Relaxed structures from a DFT study of interstitial B at the 1/2⟨111⟩ screw dislocation in Ta (Im-3m)

They can include metastable forms and reference structures, such as a clean host or a free molecule. Learned potentials proposed many of the starting structures, and made any amorphous part.

The host alone in the dipole's cell (Ta405), relaxed in PBEsol:
405
Lattice="20.1175 -20.9409 1.3583 20.1175 20.9409 -1.3583 0 0 8.5265" pbc="T T T"
Ta 20.805 17.443 -1.095
Ta 11.43 10.471 -0.601
Ta 27.517 10.471 -0.531
Ta 15.443 8.143 -0.408
Ta 23.48 8.151 -0.363
Ta 15.443 12.799 -0.393
Ta 23.481 12.792 -0.355
Ta 19.459 5.822 -0.274
Ta 19.457 10.471 -0.34
Ta 23.482 3.508 -0.218
Ta 19.46 15.12 -0.248
Ta 19.476 1.164 -0.066
Ta 34.257 3.521 -0.124
Ta 6.075 5.815 -0.018
Ta 19.476 19.778 -0.01
Ta 15.485 -1.178 0.117
Ta 10.098 3.543 0.249
Ta 4.705 -1.177 0.336
Ta 30.21 1.193 0.259
Ta 30.211 5.833 0.265
Ta 10.095 8.146 0.263
Ta 27.535 -3.488 0.415
Ta 36.921 -1.159 0.41
Ta 27.534 -8.144 0.534
Ta 11.452 -3.509 0.509
Ta 14.115 5.815 0.529
Ta 26.171 8.151 0.488
Ta 14.104 10.471 0.474
Ta 26.171 12.79 0.496
Ta 11.443 -8.153 0.598
Ta 26.165 3.521 0.64
Ta 18.118 8.146 0.607
Ta 22.139 10.472 0.595
Ta 18.118 12.796 0.62
Ta 8.746 1.156 0.714
Ta 32.955 1.214 0.72
Ta 4.737 3.485 0.741
Ta 22.137 5.828 0.661
Ta 22.139 15.115 0.681
Ta 31.557 -5.825 0.795
Ta 18.129 3.49 0.756
Ta 18.131 17.451 0.797
Ta 7.401 -5.836 0.891
Ta 14.124 1.143 0.868
Ta 22.152 1.173 0.875
Ta 18.154 -1.172 1.024
Ta 26.182 -1.142 1.03
Ta 32.905 5.837 1.008
Ta 22.177 -3.49 1.143
Ta 8.749 5.826 1.104
Ta 18.167 -15.114 1.217
Ta 18.168 -5.827 1.238
Ta 3.366 -3.504 1.169
Ta 35.569 -3.484 1.158
Ta 7.351 -1.213 1.179
Ta 31.56 -1.156 1.185
Ta 22.187 -12.796 1.279
Ta 18.167 -10.471 1.303
Ta 22.188 -8.145 1.292
Ta 14.14 -3.52 1.258
Ta 28.863 8.154 1.301
Ta 14.135 -12.79 1.403
Ta 26.201 -10.47 1.424
Ta 14.135 -8.151 1.41
Ta 26.191 -5.814 1.37
Ta 28.854 3.51 1.389
Ta 12.772 8.145 1.365
Ta 12.771 12.797 1.379
Ta 3.385 1.16 1.489
Ta 12.771 3.489 1.484
Ta 24.824 5.833 1.543
Ta 16.779 10.471 1.513
Ta 24.825 10.471 1.479
Ta 10.094 -10.47 1.628
Ta 30.211 -8.145 1.636
Ta 10.095 -5.832 1.634
Ta 30.208 -3.543 1.65
Ta 10.096 -1.192 1.639
Ta 35.601 1.178 1.563
Ta 16.786 5.818 1.579
Ta 20.797 8.15 1.568
Ta 20.797 12.794 1.58
Ta 16.786 15.125 1.607
Ta 24.825 15.109 1.56
Ta 20.803 3.499 1.711
Ta 20.805 17.443 1.747
Ta 16.803 1.158 1.829
Ta 24.821 1.179 1.782
Ta 20.829 -19.777 1.909
Ta 34.231 -5.815 1.916
Ta 7.421 3.49 1.853
Ta 6.049 -3.521 2.023
Ta 20.829 -1.164 1.964
Ta 31.567 3.509 1.977
Ta 16.822 -17.436 2.088
Ta 20.846 -15.119 2.147
Ta 16.824 -3.507 2.117
Ta 24.853 -3.483 2.147
Ta 12.839 -1.213 2.105
Ta 31.56 8.154 2.078
Ta 20.849 -10.471 2.239
Ta 20.847 -5.822 2.173
Ta 28.862 -1.152 2.151
Ta 11.441 5.825 2.249
Ta 11.43 10.471 2.241
Ta 16.825 -12.791 2.254
Ta 24.863 -12.799 2.292
Ta 16.826 -8.151 2.261
Ta 24.862 -8.143 2.307
Ta 2.035 -1.172 2.281
Ta 34.24 -1.143 2.297
Ta 27.517 10.471 2.311
Ta 12.789 -10.47 2.43
Ta 12.789 -5.837 2.379
Ta 6.066 1.143 2.444
Ta 27.517 5.838 2.362
Ta 15.443 8.143 2.434
Ta 15.443 12.799 2.449
Ta 28.875 -10.47 2.5
Ta 28.864 -5.824 2.492
Ta 38.271 1.172 2.46
Ta 23.48 8.151 2.479
Ta 19.457 10.471 2.502
Ta 23.481 12.792 2.487
Ta 11.444 1.152 2.59
Ta 27.466 1.213 2.636
Ta 15.453 3.483 2.594
Ta 23.482 3.508 2.624
Ta 19.459 5.822 2.568
Ta 19.46 15.12 2.594
Ta 8.746 -8.153 2.663
Ta 34.257 3.521 2.718
Ta 8.739 -3.509 2.764
Ta 19.476 1.164 2.777
Ta 6.075 5.815 2.825
Ta 19.476 19.778 2.832
Ta 32.885 -3.49 2.888
Ta 23.502 -1.157 2.912
Ta 19.501 -17.442 2.993
Ta 19.502 -3.498 3.03
Ta 15.485 -1.178 2.959
Ta 23.52 -15.124 3.134
Ta 30.21 1.193 3.102
Ta 10.098 3.543 3.091
Ta 30.211 5.833 3.107
Ta 10.095 8.146 3.105
Ta 15.481 -15.108 3.181
Ta 19.509 -12.793 3.16
Ta 23.526 -10.471 3.228
Ta 19.509 -8.149 3.173
Ta 15.482 -5.833 3.198
Ta 23.52 -5.817 3.162
Ta 4.705 -1.177 3.178
Ta 15.481 -10.47 3.261
Ta 27.535 -3.488 3.257
Ta 36.921 -1.159 3.252
Ta 26.171 8.151 3.331
Ta 14.104 10.471 3.317
Ta 26.171 12.79 3.338
Ta 27.535 -12.796 3.362
Ta 11.443 -8.153 3.44
Ta 27.534 -8.144 3.376
Ta 11.452 -3.509 3.352
Ta 14.115 5.815 3.371
Ta 18.118 8.146 3.449
Ta 22.138 10.472 3.438
Ta 26.165 3.521 3.483
Ta 22.137 5.828 3.503
Ta 18.118 12.796 3.462
Ta 22.139 15.115 3.523
Ta 31.557 -5.825 3.637
Ta 8.746 1.156 3.556
Ta 32.955 1.214 3.562
Ta 4.737 3.485 3.583
Ta 18.129 3.49 3.598
Ta 18.131 17.451 3.639
Ta 7.401 -5.836 3.733
Ta 14.124 1.143 3.71
Ta 22.152 1.173 3.717
Ta 32.905 5.837 3.85
Ta 22.175 -17.45 3.944
Ta 18.154 -1.172 3.866
Ta 26.182 -1.142 3.873
Ta 8.749 5.826 3.946
Ta 3.366 -3.504 4.011
Ta 22.177 -3.49 3.985
Ta 35.569 -3.484 4
Ta 7.351 -1.213 4.021
Ta 31.56 -1.156 4.027
Ta 18.167 -15.114 4.06
Ta 22.187 -12.796 4.121
Ta 18.167 -10.471 4.145
Ta 22.188 -8.145 4.134
Ta 18.168 -5.827 4.08
Ta 14.14 -3.52 4.1
Ta 28.863 8.154 4.143
Ta 14.135 -12.79 4.245
Ta 26.191 -5.814 4.212
Ta 28.854 3.51 4.231
Ta 12.772 8.145 4.207
Ta 12.771 12.797 4.221
Ta 26.201 -10.47 4.266
Ta 14.135 -8.151 4.252
Ta 3.385 1.16 4.331
Ta 12.771 3.489 4.326
Ta 24.825 10.471 4.322
Ta 35.601 1.178 4.405
Ta 16.785 5.818 4.421
Ta 24.824 5.833 4.385
Ta 20.797 8.15 4.41
Ta 16.779 10.471 4.355
Ta 20.797 12.794 4.423
Ta 16.786 15.125 4.449
Ta 24.825 15.109 4.402
Ta 10.094 -10.47 4.471
Ta 30.211 -8.145 4.478
Ta 10.095 -5.832 4.476
Ta 30.208 -3.543 4.492
Ta 10.096 -1.192 4.481
Ta 24.821 1.179 4.624
Ta 20.803 3.499 4.553
Ta 20.805 17.443 4.59
Ta 16.803 1.158 4.671
Ta 7.421 3.49 4.695
Ta 20.829 -19.777 4.751
Ta 34.231 -5.815 4.758
Ta 20.829 -1.164 4.806
Ta 31.567 3.509 4.819
Ta 16.822 -17.436 4.93
Ta 6.049 -3.521 4.865
Ta 12.839 -1.213 4.947
Ta 31.56 8.154 4.92
Ta 20.846 -15.119 4.989
Ta 20.847 -5.822 5.015
Ta 16.824 -3.507 4.959
Ta 24.853 -3.483 4.989
Ta 28.861 -1.152 4.993
Ta 16.825 -12.791 5.096
Ta 24.863 -12.799 5.134
Ta 20.849 -10.471 5.081
Ta 16.826 -8.151 5.104
Ta 24.862 -8.143 5.149
Ta 2.035 -1.172 5.123
Ta 34.24 -1.143 5.139
Ta 11.441 5.825 5.091
Ta 11.43 10.471 5.083
Ta 12.789 -5.837 5.221
Ta 27.517 5.837 5.204
Ta 27.516 10.471 5.153
Ta 12.789 -10.47 5.272
Ta 28.875 -10.47 5.342
Ta 28.864 -5.824 5.334
Ta 6.066 1.143 5.286
Ta 38.271 1.172 5.302
Ta 15.443 8.143 5.276
Ta 23.48 8.151 5.321
Ta 19.457 10.471 5.344
Ta 15.443 12.799 5.291
Ta 23.481 12.792 5.329
Ta 11.444 1.152 5.432
Ta 15.453 3.483 5.436
Ta 19.459 5.822 5.41
Ta 19.46 15.12 5.436
Ta 8.746 -8.153 5.505
Ta 27.466 1.213 5.478
Ta 23.482 3.508 5.466
Ta 8.739 -3.509 5.606
Ta 19.476 1.164 5.619
Ta 34.257 3.521 5.56
Ta 32.885 -3.49 5.73
Ta 6.075 5.815 5.667
Ta 19.476 19.778 5.674
Ta 19.501 -17.442 5.836
Ta 15.485 -1.179 5.801
Ta 23.502 -1.157 5.754
Ta 19.502 -3.498 5.872
Ta 30.21 1.193 5.944
Ta 10.098 3.543 5.934
Ta 30.21 5.833 5.949
Ta 10.094 8.146 5.947
Ta 15.481 -15.108 6.023
Ta 23.519 -15.124 5.976
Ta 19.509 -12.793 6.003
Ta 19.509 -8.149 6.015
Ta 15.482 -5.833 6.04
Ta 23.52 -5.817 6.004
Ta 4.705 -1.177 6.02
Ta 15.481 -10.47 6.104
Ta 23.526 -10.471 6.07
Ta 27.535 -3.488 6.099
Ta 36.921 -1.159 6.094
Ta 27.535 -12.796 6.204
Ta 27.534 -8.144 6.218
Ta 11.452 -3.509 6.194
Ta 14.115 5.815 6.213
Ta 26.171 8.151 6.173
Ta 14.104 10.471 6.159
Ta 26.171 12.79 6.18
Ta 11.443 -8.153 6.282
Ta 26.165 3.521 6.325
Ta 22.137 5.828 6.345
Ta 18.118 8.146 6.291
Ta 22.138 10.472 6.28
Ta 18.118 12.796 6.304
Ta 8.746 1.156 6.398
Ta 32.955 1.214 6.404
Ta 4.736 3.485 6.425
Ta 18.129 3.49 6.44
Ta 22.139 15.115 6.366
Ta 31.557 -5.825 6.479
Ta 18.131 17.451 6.481
Ta 7.401 -5.836 6.575
Ta 14.124 1.143 6.553
Ta 22.152 1.173 6.559
Ta 18.154 -1.172 6.708
Ta 26.182 -1.142 6.715
Ta 32.905 5.837 6.692
Ta 22.175 -17.45 6.786
Ta 22.177 -3.49 6.827
Ta 35.569 -3.484 6.842
Ta 8.749 5.826 6.788
Ta 18.167 -15.114 6.902
Ta 18.168 -5.827 6.922
Ta 3.366 -3.504 6.854
Ta 14.14 -3.52 6.942
Ta 7.351 -1.213 6.863
Ta 31.56 -1.156 6.869
Ta 22.187 -12.796 6.963
Ta 18.167 -10.471 6.988
Ta 22.188 -8.145 6.976
Ta 12.772 8.145 7.049
Ta 28.863 8.154 6.985
Ta 14.135 -12.79 7.087
Ta 26.201 -10.47 7.109
Ta 14.135 -8.151 7.094
Ta 26.191 -5.814 7.054
Ta 28.854 3.51 7.074
Ta 12.771 12.797 7.064
Ta 3.385 1.16 7.173
Ta 35.601 1.178 7.247
Ta 12.771 3.489 7.168
Ta 24.824 5.833 7.227
Ta 16.779 10.471 7.197
Ta 24.825 10.471 7.164
Ta 24.825 15.109 7.244
Ta 10.094 -10.47 7.313
Ta 30.211 -8.145 7.32
Ta 10.095 -5.832 7.318
Ta 30.208 -3.543 7.334
Ta 10.096 -1.192 7.324
Ta 16.785 5.818 7.263
Ta 20.797 8.15 7.252
Ta 20.797 12.794 7.265
Ta 16.786 15.125 7.291
Ta 20.803 3.499 7.395
Ta 16.803 1.158 7.513
Ta 24.821 1.179 7.466
Ta 7.421 3.49 7.537
Ta 20.829 -19.777 7.593
Ta 34.231 -5.815 7.601
Ta 20.829 -1.164 7.649
Ta 6.049 -3.521 7.707
Ta 31.567 3.509 7.661
Ta 16.822 -17.436 7.772
Ta 20.846 -15.119 7.831
Ta 16.824 -3.507 7.801
Ta 24.853 -3.483 7.832
Ta 12.839 -1.213 7.789
Ta 28.861 -1.152 7.835
Ta 31.56 8.154 7.762
Ta 16.825 -12.791 7.938
Ta 20.849 -10.471 7.923
Ta 16.826 -8.151 7.946
Ta 20.847 -5.822 7.857
Ta 11.441 5.825 7.933
Ta 24.863 -12.799 7.976
Ta 24.862 -8.143 7.991
Ta 2.035 -1.172 7.965
Ta 34.24 -1.143 7.981
Ta 27.517 5.838 8.046
Ta 12.789 -10.47 8.114
Ta 12.789 -5.837 8.063
Ta 6.066 1.143 8.128
Ta 38.271 1.173 8.144
Ta 28.875 -10.47 8.184
Ta 28.864 -5.824 8.177
Ta 8.746 -8.153 8.347
Ta 11.444 1.152 8.274
Ta 27.466 1.213 8.32
Ta 15.453 3.483 8.278
Ta 8.739 -3.509 8.448
Ta 32.885 -3.489 8.573
Ta 23.503 -1.157 8.596
Ta 19.501 -17.442 8.678
Ta 19.502 -3.498 8.714
Ta 23.519 -15.124 8.819
Ta 19.509 -12.793 8.845
Ta 23.52 -5.817 8.846
Ta 15.481 -15.108 8.865
Ta 15.481 -10.47 8.946
Ta 23.526 -10.471 8.912
Ta 19.509 -8.149 8.857
Ta 15.482 -5.833 8.882
Ta 27.535 -12.796 9.046
Ta 22.175 -17.45 9.628

The defect in the dipole's cell (BTa405), relaxed in PBEsol with the first 204 atoms held:
406
Lattice="20.1175 -20.9409 1.3583 20.1175 20.9409 -1.3583 0 0 8.5265" pbc="T T T"
Ta 20.804 17.443 -1.094
Ta 15.443 8.143 -0.408
Ta 23.48 12.792 -0.355
Ta 19.456 10.471 -0.34
Ta 19.46 15.12 -0.248
Ta 6.075 5.815 -0.018
Ta 15.485 -1.178 0.117
Ta 10.098 3.543 0.249
Ta 4.705 -1.177 0.336
Ta 10.095 8.146 0.263
Ta 11.452 -3.509 0.509
Ta 14.115 5.815 0.529
Ta 14.104 10.471 0.475
Ta 26.17 12.791 0.496
Ta 11.443 -8.153 0.598
Ta 18.118 8.146 0.607
Ta 22.138 10.472 0.596
Ta 18.118 12.797 0.62
Ta 8.746 1.156 0.714
Ta 4.737 3.485 0.741
Ta 22.138 15.115 0.682
Ta 18.129 3.491 0.756
Ta 7.401 -5.836 0.891
Ta 14.124 1.143 0.868
Ta 8.749 5.826 1.104
Ta 18.168 -5.827 1.238
Ta 3.366 -3.504 1.169
Ta 7.351 -1.213 1.179
Ta 22.187 -12.796 1.279
Ta 18.167 -10.471 1.303
Ta 14.141 -3.52 1.258
Ta 14.135 -8.151 1.41
Ta 12.771 8.145 1.365
Ta 3.385 1.16 1.489
Ta 12.771 3.489 1.484
Ta 16.779 10.472 1.513
Ta 10.095 -5.832 1.634
Ta 10.096 -1.192 1.639
Ta 16.785 5.818 1.579
Ta 20.797 8.15 1.568
Ta 20.796 12.794 1.581
Ta 24.825 15.109 1.56
Ta 20.804 17.443 1.748
Ta 16.803 1.158 1.829
Ta 20.829 -19.777 1.908
Ta 7.421 3.49 1.853
Ta 6.049 -3.521 2.023
Ta 20.845 -15.119 2.147
Ta 16.823 -3.507 2.117
Ta 12.84 -1.213 2.105
Ta 20.849 -10.471 2.239
Ta 11.442 5.825 2.249
Ta 24.862 -12.799 2.291
Ta 16.826 -8.151 2.261
Ta 2.035 -1.172 2.281
Ta 12.789 -5.837 2.379
Ta 6.066 1.143 2.444
Ta 15.443 8.143 2.435
Ta 19.456 10.471 2.502
Ta 23.48 12.792 2.488
Ta 11.444 1.152 2.59
Ta 15.453 3.483 2.594
Ta 19.46 15.12 2.594
Ta 8.746 -8.153 2.663
Ta 8.739 -3.509 2.764
Ta 6.075 5.815 2.825
Ta 15.485 -1.178 2.959
Ta 23.519 -15.124 3.134
Ta 10.098 3.543 3.091
Ta 10.095 8.146 3.105
Ta 19.509 -12.793 3.16
Ta 23.526 -10.471 3.228
Ta 19.508 -8.149 3.173
Ta 15.482 -5.833 3.197
Ta 4.705 -1.177 3.178
Ta 15.481 -10.47 3.261
Ta 14.104 10.471 3.317
Ta 26.17 12.791 3.339
Ta 27.534 -12.796 3.361
Ta 11.443 -8.153 3.44
Ta 11.452 -3.509 3.352
Ta 14.115 5.815 3.371
Ta 18.118 8.146 3.449
Ta 22.138 10.472 3.438
Ta 18.118 12.796 3.462
Ta 22.138 15.115 3.524
Ta 8.746 1.156 3.556
Ta 4.737 3.485 3.583
Ta 18.129 3.491 3.598
Ta 7.401 -5.836 3.733
Ta 14.124 1.143 3.71
Ta 22.175 -17.45 3.944
Ta 8.749 5.826 3.946
Ta 3.366 -3.504 4.011
Ta 7.351 -1.213 4.021
Ta 22.187 -12.796 4.121
Ta 18.167 -10.471 4.145
Ta 18.168 -5.827 4.08
Ta 14.141 -3.52 4.1
Ta 12.771 8.145 4.207
Ta 14.135 -8.151 4.252
Ta 3.385 1.16 4.331
Ta 12.771 3.489 4.326
Ta 16.785 5.818 4.422
Ta 20.797 8.15 4.41
Ta 16.779 10.472 4.355
Ta 20.796 12.794 4.423
Ta 24.825 15.109 4.402
Ta 10.095 -5.832 4.476
Ta 10.096 -1.192 4.481
Ta 20.804 17.443 4.59
Ta 16.803 1.158 4.671
Ta 7.421 3.49 4.695
Ta 20.829 -19.777 4.751
Ta 6.049 -3.521 4.865
Ta 12.84 -1.213 4.947
Ta 20.845 -15.119 4.989
Ta 16.823 -3.507 4.959
Ta 24.862 -12.799 5.134
Ta 20.849 -10.471 5.081
Ta 16.826 -8.151 5.103
Ta 2.035 -1.172 5.123
Ta 11.441 5.825 5.091
Ta 12.789 -5.837 5.221
Ta 6.066 1.143 5.286
Ta 15.443 8.143 5.277
Ta 19.456 10.471 5.344
Ta 23.48 12.792 5.33
Ta 11.444 1.152 5.432
Ta 15.453 3.483 5.436
Ta 19.46 15.12 5.436
Ta 8.746 -8.153 5.505
Ta 8.739 -3.509 5.606
Ta 6.075 5.815 5.667
Ta 15.485 -1.178 5.801
Ta 10.098 3.543 5.934
Ta 10.094 8.146 5.947
Ta 23.519 -15.124 5.976
Ta 19.509 -12.793 6.002
Ta 19.508 -8.149 6.015
Ta 15.482 -5.833 6.039
Ta 4.705 -1.177 6.02
Ta 15.481 -10.47 6.103
Ta 23.526 -10.471 6.07
Ta 27.534 -12.796 6.204
Ta 11.452 -3.509 6.194
Ta 14.115 5.815 6.213
Ta 14.104 10.471 6.159
Ta 26.17 12.791 6.181
Ta 11.443 -8.153 6.282
Ta 18.118 8.146 6.291
Ta 22.138 10.472 6.28
Ta 18.118 12.796 6.304
Ta 8.746 1.156 6.398
Ta 4.736 3.485 6.425
Ta 18.129 3.491 6.441
Ta 22.138 15.115 6.365
Ta 7.401 -5.836 6.575
Ta 14.124 1.143 6.553
Ta 22.175 -17.45 6.786
Ta 8.749 5.826 6.788
Ta 18.168 -5.827 6.922
Ta 3.366 -3.504 6.854
Ta 14.141 -3.52 6.942
Ta 7.351 -1.213 6.863
Ta 22.187 -12.796 6.963
Ta 18.167 -10.471 6.987
Ta 12.771 8.145 7.049
Ta 14.135 -8.151 7.094
Ta 3.385 1.16 7.173
Ta 12.771 3.489 7.168
Ta 16.779 10.472 7.197
Ta 24.825 15.109 7.244
Ta 10.095 -5.832 7.318
Ta 10.096 -1.192 7.323
Ta 16.785 5.818 7.263
Ta 20.797 8.15 7.252
Ta 20.796 12.794 7.264
Ta 16.803 1.158 7.513
Ta 7.421 3.49 7.536
Ta 20.829 -19.777 7.593
Ta 6.049 -3.521 7.707
Ta 20.845 -15.119 7.831
Ta 16.823 -3.507 7.802
Ta 12.839 -1.213 7.789
Ta 20.849 -10.471 7.924
Ta 16.826 -8.151 7.946
Ta 11.442 5.825 7.933
Ta 24.862 -12.799 7.976
Ta 2.035 -1.172 7.965
Ta 12.789 -5.837 8.063
Ta 6.066 1.143 8.128
Ta 8.746 -8.153 8.347
Ta 11.444 1.152 8.274
Ta 15.453 3.483 8.277
Ta 8.739 -3.509 8.448
Ta 23.519 -15.124 8.819
Ta 19.508 -12.793 8.845
Ta 15.481 -10.47 8.946
Ta 23.526 -10.471 8.913
Ta 19.508 -8.149 8.858
Ta 15.482 -5.833 8.882
Ta 27.534 -12.796 9.046
Ta 22.175 -17.45 9.629
Ta 11.434 10.469 -0.593
Ta 27.517 10.472 -0.542
Ta 23.483 8.154 -0.37
Ta 15.445 12.801 -0.387
Ta 19.455 5.825 -0.274
Ta 23.46 3.523 -0.213
Ta 34.288 3.527 -0.189
Ta 19.472 1.161 -0.056
Ta 19.476 19.775 -0.017
Ta 23.517 -1.162 0.128
Ta 30.204 5.828 0.19
Ta 36.916 -1.161 0.387
Ta 27.526 -3.539 0.549
Ta 26.177 8.153 0.473
Ta 27.535 -8.159 0.568
Ta 32.971 1.211 0.632
Ta 26.127 3.546 0.642
Ta 22.132 5.835 0.659
Ta 31.561 -5.824 0.838
Ta 18.129 17.452 0.793
Ta 22.144 1.168 0.894
Ta 32.914 5.849 0.942
Ta 18.154 -1.174 1.033
Ta 18.173 -15.111 1.201
Ta 22.178 -3.493 1.182
Ta 35.568 -3.482 1.154
Ta 26.243 -1.122 1.171
Ta 31.479 -1.106 1.172
B 28.886 0.401 1.201
Ta 22.185 -8.146 1.305
Ta 28.869 3.434 1.254
Ta 28.866 8.152 1.265
Ta 14.139 -12.781 1.372
Ta 26.199 -10.476 1.437
Ta 26.188 -5.828 1.43
Ta 12.774 12.799 1.395
Ta 35.604 1.175 1.512
Ta 24.825 5.841 1.532
Ta 24.827 10.471 1.47
Ta 10.095 -10.468 1.611
Ta 16.786 15.127 1.61
Ta 30.215 -8.157 1.666
Ta 30.221 -3.558 1.727
Ta 20.794 3.502 1.716
Ta 24.786 1.197 1.797
Ta 31.612 3.546 1.829
Ta 34.231 -5.808 1.934
Ta 20.83 -1.171 1.985
Ta 31.557 8.157 2.039
Ta 16.835 -17.431 2.055
Ta 16.829 -12.786 2.241
Ta 20.845 -5.824 2.19
Ta 24.852 -3.477 2.219
Ta 34.224 -1.155 2.246
Ta 11.434 10.469 2.249
Ta 24.858 -8.15 2.335
Ta 27.53 5.822 2.314
Ta 27.516 10.471 2.301
Ta 12.789 -10.468 2.418
Ta 38.275 1.17 2.441
Ta 28.877 -10.477 2.515
Ta 23.481 8.156 2.472
Ta 15.445 12.8 2.455
Ta 28.876 -5.855 2.552
Ta 28.872 -1.331 2.646
Ta 23.46 3.516 2.628
Ta 19.455 5.825 2.568
Ta 27.404 1.219 2.746
Ta 34.282 3.53 2.652
Ta 19.476 1.161 2.786
Ta 30.322 1.248 2.758
Ta 19.475 19.775 2.825
Ta 32.886 -3.481 2.92
Ta 19.505 -17.443 2.984
Ta 19.502 -3.501 3.043
Ta 23.507 -1.158 2.958
Ta 30.215 5.828 3.019
Ta 15.494 -15.1 3.145
Ta 23.515 -5.819 3.198
Ta 36.918 -1.161 3.227
Ta 26.175 8.153 3.313
Ta 27.535 -8.16 3.409
Ta 27.508 -3.579 3.402
Ta 32.982 1.214 3.474
Ta 26.116 3.552 3.484
Ta 22.132 5.834 3.501
Ta 18.129 17.45 3.635
Ta 31.563 -5.832 3.681
Ta 22.139 1.168 3.735
Ta 32.916 5.852 3.783
Ta 18.154 -1.174 3.875
Ta 18.173 -15.111 4.043
Ta 22.178 -3.491 4.023
Ta 35.567 -3.483 3.994
Ta 26.186 -1.165 4.022
Ta 31.553 -1.144 4.023
Ta 22.186 -8.146 4.146
Ta 28.858 3.499 4.098
Ta 28.865 8.149 4.105
Ta 14.137 -12.785 4.214
Ta 12.773 12.798 4.238
Ta 26.199 -10.476 4.279
Ta 26.185 -5.837 4.275
Ta 24.827 10.47 4.312
Ta 35.608 1.176 4.355
Ta 24.82 5.843 4.375
Ta 10.094 -10.469 4.453
Ta 30.215 -8.159 4.509
Ta 16.786 15.126 4.453
Ta 30.214 -3.543 4.578
Ta 24.793 1.193 4.641
Ta 20.794 3.502 4.558
Ta 31.606 3.544 4.671
Ta 34.234 -5.814 4.778
Ta 20.823 -1.17 4.828
Ta 16.833 -17.433 4.897
Ta 31.56 8.162 4.882
Ta 20.844 -5.823 5.032
Ta 16.828 -12.787 5.083
Ta 24.845 -3.49 5.071
Ta 34.243 -1.153 5.096
Ta 11.433 10.469 5.091
Ta 27.517 10.472 5.142
Ta 24.859 -8.15 5.177
Ta 27.519 5.836 5.163
Ta 12.789 -10.469 5.26
Ta 38.273 1.171 5.282
Ta 23.481 8.154 5.314
Ta 15.444 12.801 5.298
Ta 28.876 -10.479 5.357
Ta 28.873 -5.848 5.397
Ta 28.866 -1.246 5.383
Ta 19.453 5.826 5.41
Ta 27.439 1.229 5.502
Ta 30.299 1.23 5.509
Ta 23.462 3.518 5.47
Ta 34.281 3.527 5.494
Ta 19.473 1.162 5.628
Ta 19.477 19.775 5.668
Ta 19.505 -17.443 5.826
Ta 32.894 -3.484 5.766
Ta 23.502 -1.161 5.804
Ta 19.502 -3.5 5.886
Ta 30.213 5.842 5.864
Ta 15.494 -15.1 5.987
Ta 23.514 -5.821 6.041
Ta 36.923 -1.161 6.07
Ta 27.523 -3.533 6.235
Ta 26.174 8.158 6.156
Ta 27.535 -8.158 6.253
Ta 32.959 1.209 6.309
Ta 26.134 3.536 6.321
Ta 22.13 5.835 6.343
Ta 31.56 -5.828 6.522
Ta 18.128 17.45 6.477
Ta 22.138 1.172 6.577
Ta 32.92 5.855 6.625
Ta 18.155 -1.174 6.718
Ta 35.566 -3.482 6.841
Ta 18.174 -15.11 6.885
Ta 22.179 -3.491 6.867
Ta 31.544 -1.151 6.852
Ta 26.183 -1.143 6.852
Ta 28.875 3.513 6.929
Ta 22.186 -8.145 6.989
Ta 28.865 8.152 6.95
Ta 14.139 -12.783 7.056
Ta 26.199 -10.474 7.121
Ta 26.185 -5.83 7.117
Ta 12.775 12.796 7.08
Ta 35.61 1.176 7.195
Ta 24.821 5.847 7.216
Ta 24.827 10.472 7.155
Ta 10.094 -10.467 7.296
Ta 16.785 15.126 7.294
Ta 30.215 -8.155 7.35
Ta 30.217 -3.559 7.414
Ta 20.794 3.503 7.401
Ta 24.757 1.203 7.476
Ta 31.633 3.575 7.506
Ta 34.23 -5.809 7.62
Ta 16.835 -17.431 7.739
Ta 20.827 -1.169 7.671
Ta 31.558 8.159 7.726
Ta 16.828 -12.786 7.926
Ta 20.845 -5.822 7.874
Ta 24.855 -3.485 7.917
Ta 34.234 -1.145 7.942
Ta 24.86 -8.146 8.02
Ta 27.519 5.833 8.008
Ta 12.789 -10.469 8.103
Ta 28.854 -1.258 8.139
Ta 38.271 1.17 8.125
Ta 28.876 -10.476 8.199
Ta 28.869 -5.848 8.237
Ta 27.399 1.273 8.247
Ta 30.359 1.267 8.248
Ta 32.886 -3.465 8.615
Ta 19.505 -17.443 8.669
Ta 19.502 -3.5 8.727
Ta 15.495 -15.101 8.83
Ta 23.516 -5.817 8.884
